Relaxed crystal structures

Rb4OsO4 (C2/m), relaxed in r2SCAN:
{"group": "C2/m", "cell": {"a": 9.753, "b": 6.488, "c": 6.41, "beta": 107.17}, "sites": [["Rb", "4i", 0.191, 0, 0.5871], ["Rb", "4i", 0.3779, 0, 0.1424], ["Os", "2a", 0, 0, 0], ["O", "8j", 0.1046, 0.2063, 0.1914]]}

K4Na2Os2O11 (P4mm), relaxed in r2SCAN:
{"group": "P4mm", "cell": {"a": 5.855, "c": 8.32}, "sites": [["K", "2c", 0.5, 0, 0.265], ["K", "2c", 0.5, 0, 0.7126], ["Na", "1a", 0, 0, 0.4962], ["Na", "1b", 0.5, 0.5, 0.0021], ["Os", "1a", 0, 0, 0.9768], ["Os", "1b", 0.5, 0.5, 0.4941], ["O", "1a", 0, 0, 0.7684], ["O", "4d", 0.2093, 0.2093, 0.031], ["O", "4d", 0.2756, 0.2756, 0.4945], ["O", "1b", 0.5, 0.5, 0.2756], ["O", "1b", 0.5, 0.5, 0.7182]]}

Cs2LiOsO6 (Fmm2), relaxed in r2SCAN:
{"group": "Fmm2", "cell": {"a": 7.932, "b": 10.334, "c": 8.133}, "sites": [["Cs", "8b", 0.25, 0.25, 0.268], ["Li", "4a", 0, 0, 0.5224], ["Os", "4a", 0, 0, 0.0002], ["O", "4a", 0, 0, 0.268], ["O", "4a", 0, 0, 0.7823], ["O", "8d", 0.2275, 0, 0.0343], ["O", "8c", 0, 0.1739, 0.0223]]}
